Relaxed structures from a DFT study of a Ge vacancy near the interface of pseudomorphic Si0.75Ge0.25 on Si(001)

They can include metastable forms and reference structures, such as a clean host or a free molecule. Learned potentials proposed many of the starting structures, and made any amorphous part.

A periodic cell (Ge29Si210, charge +2), relaxed in HSE06:
239
Lattice="12.174 0 0 0 12.174 0 0 0 32.9198" pbc="T T T"
Si 7.915 0.6 0.684
Si 11.564 1.857 0.691
Si 3.037 3.032 0.709
Si 6.679 4.29 0.686
Ge 10.344 5.476 0.712
Si 1.83 6.684 0.706
Si 5.469 7.928 0.705
Ge 9.121 9.136 0.711
Ge 0.63 10.307 0.687
Si 4.27 11.566 0.713
Ge 0.013 0.025 2.085
Si 3.659 1.216 2.078
Ge 7.312 2.446 2.08
Si 10.972 3.636 2.106
Si 2.405 4.851 2.058
Si 6.109 6.112 2.053
Si 9.753 7.312 2.119
Si 1.231 8.479 2.107
Si 4.855 9.74 2.086
Si 8.47 10.98 2.086
Ge 4.249 5.499 3.434
Si 7.915 6.712 3.436
Si 1.864 0.612 3.465
Si 5.47 1.798 3.458
Si 9.167 3.03 3.476
Si 0.604 4.281 3.462
Si 11.584 7.895 3.478
Si 3.038 9.138 3.466
Si 6.669 10.355 3.459
Ge 10.306 11.569 3.498
Si 6.089 0.005 4.836
Si 3.609 7.321 4.84
Si 7.295 8.518 4.787
Si 10.975 9.708 4.831
Si 2.465 10.978 4.824
Si 9.723 1.247 4.895
Ge 1.21 2.437 4.868
Ge 4.87 3.628 4.873
Ge 8.539 4.879 4.855
Si 0.008 6.084 4.864
Si 7.888 0.643 6.219
Si 1.824 6.692 6.234
Ge 5.48 7.883 6.201
Ge 9.136 9.073 6.205
Ge 0.619 10.374 6.23
Si 4.261 11.621 6.197
Si 11.536 1.828 6.276
Si 3.03 3.054 6.283
Si 6.71 4.254 6.26
Si 10.389 5.463 6.26
Si 3.657 1.23 7.615
Si 7.304 2.441 7.615
Si 10.968 3.648 7.65
Si 2.427 4.88 7.623
Si 6.079 6.052 7.622
Si 9.722 7.24 7.629
Si 1.212 8.512 7.596
Ge 4.884 9.79 7.592
Ge 8.545 10.977 7.608
Si 12.169 0.036 7.655
Si 1.842 0.638 8.996
Si 5.478 1.859 8.973
Si 9.122 3.029 8.998
Si 0.625 4.267 9.017
Si 4.257 5.454 8.981
Si 7.894 6.641 8.983
Ge 11.555 7.919 9.008
Ge 3.02 9.163 9.016
Si 6.719 10.347 8.99
Si 10.369 11.576 9.037
Ge 6.125 0.026 10.356
Si 9.728 1.226 10.378
Si 1.264 2.443 10.377
Si 4.857 3.65 10.365
Si 8.486 4.828 10.363
Si 0.023 6.076 10.387
Ge 3.655 7.271 10.408
Ge 7.322 8.504 10.377
Si 10.961 9.768 10.417
Si 2.381 11.014 10.395
Ge 10.306 5.516 11.739
Si 7.926 0.616 11.807
Ge 11.591 1.794 11.755
Si 3.077 3.063 11.79
Si 6.646 4.263 11.765
Si 1.803 6.676 11.792
Si 5.5 7.873 11.785
Si 9.145 9.164 11.779
Si 0.622 10.345 11.781
Ge 4.269 11.596 11.794
Si 7.33 2.471 13.105
Si 2.414 4.861 13.149
Si 9.694 7.346 13.145
Si 1.241 8.52 13.129
Si 3.667 1.26 13.183
Ge 10.919 3.653 13.163
Si 6.089 6.073 13.161
Ge 4.882 9.7 13.184
Si 8.563 10.978 13.156
Si 0.051 12.145 13.162
Si 0.617 4.244 14.533
Si 4.26 5.43 14.499
Si 7.894 6.73 14.525
Ge 11.554 7.947 14.515
Si 6.732 10.399 14.522
Si 10.386 11.568 14.527
Si 1.884 0.577 14.551
Si 9.042 3.075 14.577
Si 3.028 9.075 14.552
Ge 9.729 1.223 15.915
Ge 1.216 2.409 15.926
Si 4.871 3.649 15.913
Si 8.508 4.921 15.915
Ge 0.012 6.07 15.931
Si 3.662 7.257 15.916
Si 7.305 8.553 15.914
Si 10.948 9.774 15.927
Si 2.427 10.91 15.905
Si 6.08 12.136 15.958
Si 7.874 0.637 17.296
Si 11.554 1.827 17.333
Si 3.08 3.01 17.284
Si 6.707 4.239 17.255
Si 10.325 5.47 17.303
Si 1.862 6.688 17.306
Si 5.481 7.914 17.255
Si 9.127 9.14 17.275
Si 0.602 10.351 17.284
Si 4.222 11.574 17.266
Si 6.07 6.085 18.625
Si 9.734 7.31 18.643
Si 1.221 8.524 18.642
Si 4.878 9.733 18.631
Si 8.495 10.946 18.643
Si 3.654 1.206 18.668
Si 7.296 2.448 18.668
Si 10.944 3.657 18.667
Si 2.461 4.863 18.65
Si 12.171 12.167 18.66
Si 1.818 0.608 20.02
Si 5.476 1.824 20.023
Si 9.128 3.043 20.027
Si 0.616 4.254 20.002
Si 4.27 5.473 20.012
Si 7.908 6.686 19.991
Si 11.566 7.912 20
Si 3.04 9.143 19.998
Si 6.683 10.347 20.009
Si 10.332 11.568 20.002
Si 9.733 1.211 21.376
Si 1.214 2.436 21.375
Si 4.871 3.652 21.38
Si 8.517 4.873 21.372
Si 0.007 6.088 21.36
Si 3.655 7.312 21.36
Si 7.293 8.51 21.36
Si 10.945 9.735 21.36
Si 2.434 10.958 21.373
Si 6.085 12.171 21.378
Si 7.911 0.602 22.736
Si 11.562 1.825 22.731
Si 3.04 3.047 22.733
Si 6.697 4.26 22.736
Si 10.352 5.477 22.722
Si 1.827 6.702 22.722
Si 5.474 7.912 22.728
Si 9.124 9.122 22.721
Si 0.599 10.349 22.723
Si 4.257 11.566 22.734
Si 12.171 -0.001 24.09
Si 3.649 1.22 24.092
Si 7.304 2.431 24.093
Si 10.953 3.653 24.088
Si 2.433 4.876 24.087
Si 6.084 6.087 24.091
Si 9.74 7.301 24.085
Si 1.212 8.524 24.085
Si 4.867 9.739 24.09
Si 8.519 10.948 24.09
Si 1.822 0.611 25.449
Si 5.476 1.825 25.45
Si 0.606 4.265 25.447
Si 4.258 5.479 25.449
Si 7.914 6.693 25.448
Si 11.562 7.913 25.448
Si 3.039 9.133 25.445
Si 10.345 11.562 25.449
Si 9.129 3.041 25.451
Si 6.693 10.344 25.451
Si 9.738 1.216 26.811
Si 1.216 2.439 26.808
Si 4.867 3.652 26.807
Si 8.517 4.866 26.81
Si 12.17 6.088 26.81
Si 3.648 7.307 26.805
Si 7.306 8.519 26.808
Si 10.956 9.739 26.81
Si 2.434 10.959 26.807
Si 6.084 12.172 26.809
Si 7.908 0.608 28.169
Si 11.566 1.83 28.17
Si 3.044 3.046 28.168
Si 6.69 4.258 28.17
Si 10.343 5.474 28.169
Si 1.825 6.699 28.167
Si 5.477 7.91 28.162
Si 9.129 9.132 28.17
Si 0.61 10.349 28.167
Si 4.258 11.566 28.17
Si 0.005 0.003 29.526
Si 3.651 1.221 29.532
Si 7.297 2.431 29.532
Si 10.954 3.653 29.536
Si 2.435 4.873 29.526
Si 6.077 6.084 29.526
Si 9.732 7.301 29.524
Si 1.221 8.525 29.528
Si 4.872 9.735 29.521
Si 8.52 10.96 29.531
Si 1.828 0.61 30.892
Si 5.473 1.827 30.9
Si 9.123 3.04 30.89
Si 0.615 4.264 30.889
Si 4.255 5.48 30.897
Si 7.901 6.697 30.881
Si 11.563 7.908 30.874
Si 3.054 9.125 30.887
Si 6.691 10.35 30.886
Si 10.352 11.575 30.883
Si 8.494 4.868 32.235
Si 0.02 6.098 32.242
Si 7.273 8.516 32.24
Si 10.953 9.736 32.216
Si 2.475 10.961 32.237
Si 9.743 1.22 32.258
Si 1.22 2.438 32.252
Si 4.855 3.654 32.262
Si 3.65 7.304 32.265
Si 6.086 12.171 32.257

A periodic cell (Ge29Si210, charge +1, net moment 1 μB), relaxed in HSE06:
239
Lattice="12.174 0 0 0 12.174 0 0 0 32.9198" pbc="T T T"
Si 7.915 0.602 0.686
Si 11.564 1.858 0.693
Si 3.036 3.032 0.711
Si 6.679 4.29 0.689
Ge 10.344 5.477 0.714
Si 1.829 6.685 0.708
Si 5.468 7.929 0.707
Ge 9.12 9.138 0.713
Ge 0.629 10.309 0.689
Si 4.269 11.567 0.715
Ge 0.012 0.027 2.088
Si 3.658 1.217 2.081
Ge 7.311 2.448 2.083
Si 10.971 3.637 2.108
Si 2.403 4.851 2.061
Si 6.107 6.113 2.055
Si 9.752 7.314 2.12
Si 1.23 8.48 2.108
Si 4.854 9.742 2.089
Si 8.471 10.984 2.088
Ge 4.246 5.501 3.437
Si 7.913 6.715 3.438
Si 1.862 0.615 3.469
Si 5.468 1.801 3.461
Si 9.166 3.034 3.479
Si 0.602 4.284 3.466
Si 11.581 7.898 3.477
Si 3.035 9.143 3.469
Si 6.668 10.361 3.459
Ge 10.305 11.572 3.502
Si 6.086 0.009 4.84
Si 3.604 7.325 4.839
Si 7.296 8.525 4.785
Si 10.975 9.711 4.834
Si 2.46 10.982 4.83
Si 9.721 1.251 4.899
Ge 1.206 2.44 4.874
Ge 4.868 3.632 4.878
Ge 8.538 4.885 4.859
Si 0.003 6.089 4.865
Si 7.886 0.648 6.223
Si 1.817 6.704 6.233
Ge 5.478 7.891 6.194
Ge 9.137 9.075 6.205
Ge 0.613 10.381 6.24
Si 4.256 11.627 6.2
Si 11.532 1.833 6.283
Si 3.026 3.061 6.286
Si 6.709 4.259 6.264
Si 10.387 5.469 6.267
Si 3.652 1.237 7.62
Si 7.303 2.445 7.621
Si 2.418 4.893 7.618
Si 6.08 6.066 7.615
Si 9.718 7.247 7.635
Si 1.21 8.519 7.606
Ge 4.878 9.791 7.59
Ge 8.547 10.98 7.607
Si 12.159 0.043 7.668
Si 10.963 3.654 7.658
Si 1.834 0.648 9.002
Si 5.474 1.865 8.977
Si 9.12 3.031 9.008
Si 0.623 4.274 9.02
Si 4.251 5.478 8.961
Si 7.893 6.641 8.988
Ge 11.55 7.927 9.019
Ge 3.017 9.178 9.024
Si 6.718 10.342 8.977
Si 10.355 11.588 9.053
Ge 6.13 0.013 10.34
Si 4.845 3.683 10.34
Si 9.703 1.23 10.407
Si 1.262 2.457 10.386
Si 8.464 4.827 10.371
Si 0.012 6.078 10.396
Ge 3.653 7.282 10.41
Ge 7.322 8.509 10.378
Si 10.961 9.781 10.431
Si 2.396 11.034 10.407
Ge 10.293 5.505 11.744
Si 7.887 0.641 11.823
Ge 11.587 1.799 11.762
Si 3.088 3.063 11.771
Si 6.632 4.24 11.758
Si 1.798 6.683 11.792
Si 5.498 7.889 11.79
Si 9.14 9.177 11.788
Si 0.63 10.365 11.785
Ge 4.277 11.633 11.796
Si 2.384 4.85 13.134
Si 6.083 6.069 13.144
Si 9.686 7.345 13.144
Si 1.247 8.534 13.128
Si 0.132 0.008 13.178
Si 3.968 1.394 13.197
Si 6.967 2.373 13.162
Ge 10.823 3.621 13.183
Ge 4.909 9.735 13.186
Si 8.567 11 13.162
Si 2.047 0.634 14.502
Si 8.876 3.005 14.528
Si 0.57 4.229 14.515
Si 4.232 5.46 14.478
Si 7.886 6.712 14.525
Ge 11.554 7.95 14.508
Si 3.043 9.101 14.544
Si 10.425 11.586 14.515
Si 6.754 10.404 14.558
Ge 9.695 1.221 15.9
Ge 1.228 2.401 15.896
Si 8.496 4.884 15.886
Ge 0.006 6.065 15.919
Si 3.661 7.282 15.916
Si 7.314 8.544 15.904
Si 10.956 9.781 15.919
Si 2.466 10.948 15.895
Si 6.084 -0.001 15.955
Si 4.822 3.793 16.008
Si 7.883 0.582 17.316
Si 11.55 1.819 17.297
Si 3.055 3.005 17.304
Si 6.726 4.242 17.281
Si 10.317 5.45 17.281
Si 1.859 6.688 17.296
Si 5.491 7.913 17.257
Si 9.137 9.133 17.272
Si 0.623 10.365 17.258
Si 4.265 11.543 17.28
Si 10.951 3.644 18.648
Si 6.072 6.091 18.637
Si 9.738 7.296 18.627
Si 1.227 8.531 18.628
Si 4.875 9.72 18.648
Si 12.17 12.166 18.643
Si 3.667 1.187 18.661
Si 7.306 2.418 18.662
Si 2.456 4.873 18.659
Si 8.517 10.931 18.661
Si 1.822 0.601 20.006
Si 5.482 1.815 20.021
Si 9.135 3.03 20.016
Si 0.612 4.247 20.001
Si 4.272 5.468 20.019
Si 7.92 6.682 19.994
Si 11.571 7.904 19.985
Si 3.044 9.122 20.005
Si 6.694 10.328 20.014
Si 10.35 11.55 20.008
Si 9.742 1.201 21.37
Si 1.218 2.427 21.368
Si 4.875 3.641 21.379
Si 8.525 4.862 21.366
Si 0.009 6.085 21.355
Si 3.652 7.3 21.372
Si 7.3 8.502 21.368
Si 10.96 9.721 21.362
Si 2.436 10.949 21.366
Si 6.091 12.158 21.374
Si 7.917 0.595 22.731
Si 11.566 1.817 22.728
Si 3.042 3.038 22.73
Si 6.703 4.252 22.732
Si 10.356 5.472 22.72
Si 1.826 6.688 22.728
Si 5.479 7.901 22.732
Si 9.134 9.114 22.723
Si 0.609 10.337 22.725
Si 4.26 11.558 22.729
Si 3.652 1.211 24.088
Si 7.309 2.423 24.089
Si 10.958 3.646 24.086
Si 2.434 4.863 24.09
Si 6.089 6.077 24.092
Si 9.744 7.293 24.087
Si 1.218 8.515 24.089
Si 4.871 9.732 24.088
Si 8.524 10.942 24.087
Si 0.001 12.165 24.087
Si 1.825 0.604 25.448
Si 5.479 1.819 25.447
Si 9.133 3.036 25.448
Si 0.608 4.257 25.449
Si 4.261 5.471 25.449
Si 7.918 6.686 25.448
Si 11.566 7.907 25.45
Si 3.045 9.125 25.447
Si 6.697 10.339 25.448
Si 10.349 11.557 25.448
Si 9.741 1.211 26.811
Si 1.218 2.431 26.809
Si 4.87 3.644 26.807
Si 8.521 4.86 26.81
Si -0.001 6.082 26.811
Si 3.653 7.299 26.805
Si 7.309 8.514 26.807
Si 10.958 9.734 26.81
Si 2.437 10.953 26.807
Si 6.086 12.167 26.807
Si 7.91 0.605 28.168
Si 11.567 1.825 28.171
Si 3.046 3.041 28.169
Si 6.692 4.253 28.17
Si 10.345 5.471 28.169
Si 1.828 6.694 28.167
Si 5.48 7.906 28.163
Si 9.131 9.129 28.17
Si 0.612 10.345 28.167
Si 4.26 11.563 28.17
Si 3.653 1.217 29.532
Si 7.299 2.428 29.532
Si 10.956 3.65 29.537
Si 2.438 4.869 29.527
Si 6.079 6.08 29.527
Si 9.733 7.298 29.525
Si 1.223 8.522 29.528
Si 4.874 9.732 29.521
Si 8.521 10.957 29.531
Si 0.006 12.172 29.527
Si 1.829 0.608 30.892
Si 5.474 1.826 30.901
Si 9.124 3.039 30.891
Si 0.616 4.263 30.89
Si 4.256 5.478 30.898
Si 7.901 6.696 30.883
Si 11.564 7.907 30.875
Si 3.055 9.123 30.887
Si 6.691 10.349 30.887
Si 10.352 11.574 30.884
Si 8.494 4.867 32.236
Si 0.02 6.097 32.243
Si 7.273 8.516 32.241
Si 10.953 9.735 32.217
Si 2.475 10.96 32.238
Si 9.744 1.22 32.258
Si 1.22 2.437 32.253
Si 4.856 3.653 32.264
Si 3.65 7.303 32.266
Si 6.087 12.171 32.258

A periodic cell (Ge29Si210, charge -1, net moment 1 μB), relaxed in HSE06:
239
Lattice="12.174 0 0 0 12.174 0 0 0 32.9198" pbc="T T T"
Si 7.923 0.605 0.693
Si 11.571 1.862 0.7
Si 3.043 3.035 0.715
Si 6.686 4.292 0.696
Ge 10.35 5.48 0.722
Si 1.836 6.687 0.713
Si 5.477 7.929 0.713
Ge 9.127 9.141 0.72
Ge 0.635 10.312 0.695
Si 4.276 11.569 0.719
Ge 0.025 0.033 2.097
Si 3.672 1.221 2.088
Ge 7.326 2.452 2.095
Si 10.986 3.643 2.121
Si 2.417 4.855 2.069
Si 6.121 6.115 2.067
Si 9.765 7.318 2.132
Si 1.243 8.484 2.117
Si 4.868 9.745 2.094
Si 8.484 10.989 2.099
Si 1.879 0.62 3.479
Si 5.483 1.804 3.473
Si 9.184 3.038 3.497
Si 0.62 4.292 3.482
Ge 4.26 5.503 3.45
Si 7.929 6.716 3.454
Si 11.596 7.905 3.492
Si 3.052 9.145 3.477
Si 6.682 10.363 3.47
Ge 10.321 11.579 3.516
Si 7.313 8.529 4.799
Si 2.486 10.987 4.839
Si 6.106 0.013 4.854
Si 9.744 1.256 4.922
Ge 1.23 2.446 4.888
Ge 4.89 3.635 4.894
Ge 8.566 4.889 4.882
Si 0.029 6.101 4.885
Si 3.624 7.329 4.855
Si 10.998 9.721 4.851
Si 7.906 0.652 6.242
Ge 5.495 7.897 6.213
Ge 9.153 9.089 6.218
Si 4.279 11.634 6.218
Si 11.563 1.836 6.305
Si 3.05 3.063 6.307
Si 6.733 4.262 6.284
Si 10.422 5.472 6.293
Si 1.843 6.717 6.262
Ge 0.647 10.387 6.253
Si 3.684 1.243 7.647
Si 7.33 2.45 7.644
Si 2.446 4.897 7.64
Si 6.103 6.07 7.634
Si 9.744 7.263 7.644
Si 1.25 8.541 7.642
Ge 4.898 9.798 7.612
Ge 8.564 10.986 7.634
Si 0.04 0.046 7.687
Si 11.012 3.656 7.691
Si 1.878 0.656 9.047
Si 5.504 1.87 9.008
Si 9.159 3.037 9.021
Si 4.275 5.478 8.987
Si 7.922 6.653 8.994
Ge 11.577 7.937 9.032
Si 6.726 10.357 9.009
Si 10.404 11.587 9.046
Si 0.68 4.261 9.071
Ge 3.048 9.221 9.08
Ge 6.143 0.02 10.388
Si 9.777 1.223 10.393
Si 4.88 3.69 10.377
Si 8.489 4.841 10.374
Si 0.034 6.085 10.407
Ge 3.673 7.291 10.424
Ge 7.335 8.511 10.395
Si 10.998 9.792 10.448
Si 1.36 2.458 10.469
Si 2.484 11.091 10.502
Ge 10.317 5.503 11.75
Si 7.972 0.656 11.781
Ge 11.637 1.804 11.776
Si 6.687 4.227 11.764
Si 1.807 6.702 11.8
Si 5.509 7.885 11.815
Si 9.163 9.178 11.795
Si 0.664 10.395 11.806
Si 3.19 3.063 11.892
Ge 4.322 11.812 11.966
Si 6.945 2.296 13.116
Si 2.398 4.885 13.15
Si 9.684 7.336 13.147
Si 1.255 8.55 13.138
Si 0.179 0.03 13.217
Ge 10.829 3.612 13.194
Si 6.055 6.036 13.159
Ge 4.906 9.758 13.178
Si 8.585 11.008 13.152
Si 4.265 1.643 13.567
Si 2.105 0.693 14.523
Si 8.849 2.981 14.473
Si 0.574 4.225 14.513
Si 4.217 5.429 14.539
Si 7.873 6.683 14.516
Ge 11.55 7.949 14.507
Si 6.765 10.378 14.546
Si 10.438 11.59 14.512
Si 3.046 9.119 14.556
Si 4.71 3.398 15.668
Ge 9.663 1.218 15.882
Ge 1.195 2.402 15.926
Si 8.424 4.826 15.866
Ge 12.151 6.052 15.915
Si 3.639 7.276 15.895
Si 7.3 8.514 15.893
Si 10.942 9.778 15.916
Si 2.44 10.969 15.888
Si 6.049 12.143 15.91
Si 6.544 4.137 17.111
Si 5.462 7.896 17.248
Si 7.841 0.571 17.282
Si 11.503 1.819 17.288
Si 3.04 3.064 17.281
Si 10.259 5.425 17.252
Si 1.833 6.689 17.29
Si 9.116 9.117 17.259
Si 0.605 10.363 17.255
Si 4.241 11.542 17.273
Si 6.032 6.002 18.543
Si 3.627 1.212 18.62
Si 7.249 2.426 18.594
Si 10.912 3.641 18.64
Si 9.704 7.274 18.609
Si 1.2 8.525 18.62
Si 4.853 9.712 18.632
Si 8.485 10.924 18.634
Si 12.14 12.166 18.631
Si 2.416 4.864 18.651
Si 7.857 6.646 19.936
Si 1.801 0.603 19.983
Si 5.45 1.809 19.986
Si 9.076 3.027 19.976
Si 0.576 4.254 19.989
Si 4.245 5.469 19.99
Si 11.539 7.893 19.97
Si 3.02 9.119 19.993
Si 6.668 10.321 19.998
Si 10.317 11.545 19.988
Si 9.704 1.203 21.34
Si 1.191 2.427 21.348
Si 4.849 3.639 21.35
Si 8.489 4.856 21.339
Si 12.151 6.079 21.349
Si 7.272 8.476 21.33
Si 10.929 9.715 21.342
Si 2.411 10.95 21.348
Si 6.065 12.159 21.35
Si 3.635 7.293 21.352
Si 7.89 0.591 22.712
Si 11.535 1.815 22.702
Si 3.02 3.036 22.709
Si 6.673 4.248 22.713
Si 10.32 5.468 22.702
Si 1.806 6.685 22.71
Si 5.457 7.899 22.715
Si 9.101 9.1 22.697
Si 0.584 10.333 22.705
Si 4.238 11.557 22.711
Si 3.633 1.211 24.072
Si 7.288 2.422 24.074
Si 10.935 3.643 24.068
Si 2.416 4.861 24.075
Si 6.069 6.074 24.077
Si 9.72 7.289 24.073
Si 1.201 8.513 24.072
Si 4.854 9.731 24.072
Si 8.502 10.934 24.065
Si 12.151 12.164 24.066
Si 1.806 0.602 25.431
Si 5.461 1.817 25.435
Si 9.114 3.033 25.436
Si 0.589 4.254 25.433
Si 4.244 5.469 25.437
Si 7.898 6.684 25.438
Si 11.549 7.903 25.434
Si 3.028 9.124 25.434
Si 6.68 10.338 25.436
Si 10.329 11.552 25.431
Si 9.728 1.208 26.799
Si 1.205 2.431 26.797
Si 4.859 3.645 26.798
Si 8.509 4.858 26.801
Si 12.162 6.08 26.8
Si 3.641 7.3 26.796
Si 7.296 8.514 26.799
Si 10.947 9.732 26.798
Si 2.424 10.954 26.795
Si 6.075 12.167 26.798
Si 7.901 0.604 28.162
Si 11.556 1.823 28.163
Si 3.035 3.04 28.161
Si 6.683 4.253 28.164
Si 10.336 5.469 28.162
Si 1.818 6.694 28.16
Si 5.47 7.906 28.157
Si 9.122 9.128 28.163
Si 0.602 10.344 28.159
Si 4.25 11.563 28.162
Si 0.002 -0.001 29.522
Si 3.649 1.219 29.529
Si 7.296 2.429 29.53
Si 10.953 3.65 29.532
Si 2.434 4.87 29.523
Si 6.076 6.082 29.524
Si 9.731 7.298 29.521
Si 1.219 8.522 29.524
Si 4.869 9.734 29.518
Si 8.518 10.958 29.528
Si 1.826 0.609 30.891
Si 5.473 1.827 30.901
Si 9.123 3.04 30.891
Si 0.615 4.264 30.889
Si 4.255 5.479 30.897
Si 7.901 6.697 30.882
Si 11.562 7.907 30.875
Si 3.053 9.124 30.887
Si 6.69 10.35 30.886
Si 10.351 11.575 30.884
Si 8.499 4.869 32.24
Si 0.024 6.099 32.246
Si 7.279 8.518 32.244
Si 10.957 9.737 32.22
Si 2.479 10.962 32.24
Si 6.092 -0.001 32.261
Si 9.749 1.223 32.262
Si 1.224 2.439 32.255
Si 4.861 3.656 32.267
Si 3.655 7.305 32.269

A periodic cell (Ge29Si210, charge -2), relaxed in HSE06:
239
Lattice="12.174 0 0 0 12.174 0 0 0 32.9198" pbc="T T T"
Si 7.925 0.606 0.696
Si 11.574 1.863 0.703
Si 3.045 3.034 0.718
Si 6.689 4.292 0.7
Ge 10.353 5.481 0.726
Si 1.838 6.686 0.716
Si 5.479 7.929 0.717
Ge 9.129 9.141 0.724
Ge 0.637 10.312 0.699
Si 4.277 11.568 0.722
Ge 0.029 0.034 2.102
Si 3.677 1.221 2.092
Ge 7.332 2.452 2.102
Si 10.99 3.643 2.126
Si 2.422 4.855 2.074
Si 6.125 6.115 2.072
Si 9.769 7.319 2.138
Si 1.247 8.484 2.121
Si 4.871 9.745 2.1
Si 8.489 10.99 2.104
Si 1.884 0.62 3.485
Si 5.488 1.803 3.48
Si 9.191 3.038 3.505
Si 0.626 4.291 3.489
Ge 4.266 5.502 3.459
Si 7.935 6.715 3.462
Si 11.603 7.906 3.499
Si 3.056 9.145 3.484
Si 6.687 10.364 3.476
Ge 10.326 11.58 3.524
Si 7.319 8.53 4.807
Si 2.493 10.988 4.848
Si 6.113 0.013 4.864
Si 9.753 1.257 4.933
Ge 1.237 2.445 4.897
Ge 4.897 3.633 4.905
Ge 8.574 4.889 4.893
Si 0.037 6.101 4.893
Si 3.631 7.33 4.863
Si 11.009 9.723 4.86
Ge 5.503 7.897 6.223
Ge 9.163 9.091 6.224
Si 4.286 11.634 6.23
Si 7.914 0.652 6.254
Si 11.574 1.835 6.319
Si 3.058 3.059 6.318
Si 6.742 4.258 6.296
Si 10.434 5.469 6.304
Si 1.851 6.717 6.273
Ge 0.655 10.392 6.269
Si 2.453 4.894 7.65
Si 6.108 6.067 7.644
Si 9.757 7.265 7.65
Ge 4.907 9.798 7.626
Ge 8.576 10.986 7.645
Si 0.059 0.053 7.713
Si 3.694 1.242 7.663
Si 7.336 2.447 7.662
Si 11.028 3.655 7.707
Si 1.264 8.545 7.654
Si 5.511 1.869 9.03
Si 9.173 3.033 9.033
Si 4.284 5.461 8.997
Si 7.933 6.656 8.996
Ge 11.589 7.942 9.041
Si 6.737 10.365 9.02
Si 1.898 0.663 9.08
Si 0.701 4.246 9.094
Ge 3.058 9.228 9.101
Si 10.413 11.593 9.062
Ge 6.133 0.011 10.411
Si 9.79 1.225 10.42
Si 4.859 3.676 10.405
Si 8.501 4.845 10.375
Si 0.049 6.085 10.409
Ge 3.678 7.279 10.424
Ge 7.342 8.511 10.398
Si 1.429 2.471 10.519
Si 11.011 9.798 10.462
Si 2.523 11.101 10.537
Ge 10.331 5.506 11.749
Si 7.967 0.656 11.796
Ge 11.674 1.804 11.783
Si 6.694 4.232 11.751
Si 1.818 6.69 11.809
Si 5.516 7.864 11.811
Si 9.168 9.185 11.801
Si 0.683 10.403 11.818
Si 3.274 2.962 12.004
Ge 4.337 11.843 12.049
Si 6.983 2.338 13.123
Si 2.423 4.854 13.128
Si 9.69 7.338 13.146
Si 1.262 8.546 13.139
Si 0.222 0.038 13.241
Ge 10.859 3.619 13.192
Si 6.065 6.03 13.154
Ge 4.912 9.729 13.159
Si 8.573 11.005 13.168
Si 4.6 1.577 13.93
Si 2.175 0.682 14.55
Si 8.886 3 14.468
Si 0.601 4.224 14.508
Si 4.213 5.456 14.53
Si 7.875 6.689 14.513
Ge 11.555 7.95 14.506
Si 10.446 11.595 14.504
Si 3.048 9.124 14.557
Si 6.739 10.375 14.56
Si 5.858 0.082 15.682
Si 4.726 3.463 15.679
Ge 9.636 1.212 15.874
Ge 1.189 2.384 15.917
Si 8.434 4.837 15.863
Ge 12.157 6.048 15.909
Si 3.635 7.287 15.894
Si 7.292 8.517 15.885
Si 10.927 9.777 15.912
Si 2.413 10.95 15.91
Si 7.707 0.582 17.149
Si 6.553 4.163 17.12
Si 10.262 5.434 17.249
Si 5.458 7.9 17.246
Si 4.248 11.523 17.244
Si 11.484 1.817 17.278
Si 3.034 3.058 17.267
Si 1.831 6.688 17.288
Si 9.099 9.121 17.253
Si 0.582 10.347 17.261
Si 6.027 6.015 18.544
Si 3.621 1.195 18.594
Si 7.231 2.411 18.558
Si 10.9 3.64 18.633
Si 2.414 4.858 18.643
Si 9.698 7.281 18.605
Si 1.186 8.516 18.624
Si 4.842 9.716 18.623
Si 8.421 10.965 18.559
Si 12.12 12.166 18.621
Si 7.852 6.651 19.934
Si 10.267 11.555 19.941
Si 1.791 0.603 19.965
Si 5.436 1.809 19.966
Si 9.056 3.018 19.952
Si 0.568 4.252 19.98
Si 4.237 5.469 19.985
Si 11.527 7.89 19.971
Si 3.013 9.12 19.983
Si 6.659 10.324 19.982
Si 9.688 1.202 21.323
Si 1.183 2.424 21.336
Si 4.84 3.635 21.339
Si 8.476 4.849 21.323
Si 12.14 6.075 21.345
Si 3.625 7.295 21.345
Si 7.266 8.484 21.32
Si 10.901 9.729 21.313
Si 2.4 10.953 21.335
Si 6.054 12.161 21.335
Si 7.878 0.592 22.702
Si 11.524 1.813 22.688
Si 3.011 3.035 22.7
Si 6.663 4.247 22.704
Si 10.308 5.46 22.692
Si 1.797 6.685 22.704
Si 5.45 7.902 22.705
Si 9.092 9.103 22.69
Si 0.563 10.339 22.683
Si 4.228 11.559 22.7
Si 3.625 1.212 24.064
Si 7.28 2.422 24.067
Si 10.927 3.639 24.059
Si 2.409 4.861 24.067
Si 6.062 6.076 24.068
Si 9.713 7.288 24.062
Si 1.186 8.519 24.056
Si 4.846 9.734 24.064
Si 8.493 10.937 24.058
Si 12.141 12.165 24.056
Si 1.797 0.603 25.423
Si 5.454 1.818 25.429
Si 9.107 3.031 25.43
Si 0.582 4.252 25.426
Si 4.237 5.47 25.43
Si 7.891 6.685 25.431
Si 11.541 7.903 25.425
Si 3.017 9.127 25.422
Si 6.672 10.339 25.43
Si 10.321 11.553 25.425
Si 9.723 1.208 26.795
Si 1.2 2.43 26.793
Si 4.854 3.646 26.794
Si 8.505 4.859 26.796
Si 12.157 6.081 26.793
Si 3.634 7.303 26.787
Si 7.29 8.515 26.793
Si 10.941 9.732 26.792
Si 2.418 10.955 26.789
Si 6.07 12.168 26.794
Si 7.896 0.604 28.16
Si 11.553 1.823 28.16
Si 3.031 3.04 28.157
Si 6.68 4.253 28.161
Si 10.332 5.47 28.158
Si 1.814 6.694 28.155
Si 5.464 7.907 28.152
Si 9.117 9.128 28.16
Si 0.597 10.344 28.155
Si 4.244 11.563 28.159
Si 0 -0.001 29.521
Si 3.647 1.22 29.527
Si 7.294 2.43 29.528
Si 10.951 3.651 29.53
Si 2.432 4.871 29.52
Si 6.073 6.083 29.521
Si 9.728 7.299 29.519
Si 1.216 8.523 29.521
Si 4.867 9.734 29.515
Si 8.516 10.958 29.526
Si 1.825 0.608 30.891
Si 5.471 1.827 30.901
Si 9.122 3.041 30.892
Si 0.614 4.264 30.888
Si 4.254 5.479 30.896
Si 7.899 6.697 30.882
Si 11.561 7.907 30.875
Si 3.052 9.124 30.887
Si 6.688 10.35 30.887
Si 10.35 11.575 30.884
Si 8.5 4.87 32.242
Si 0.025 6.1 32.248
Si 7.279 8.518 32.246
Si 10.958 9.738 32.222
Si 2.48 10.962 32.242
Si 6.093 0 32.263
Si 9.75 1.224 32.263
Si 1.226 2.44 32.256
Si 4.863 3.656 32.269
Si 3.657 7.306 32.27
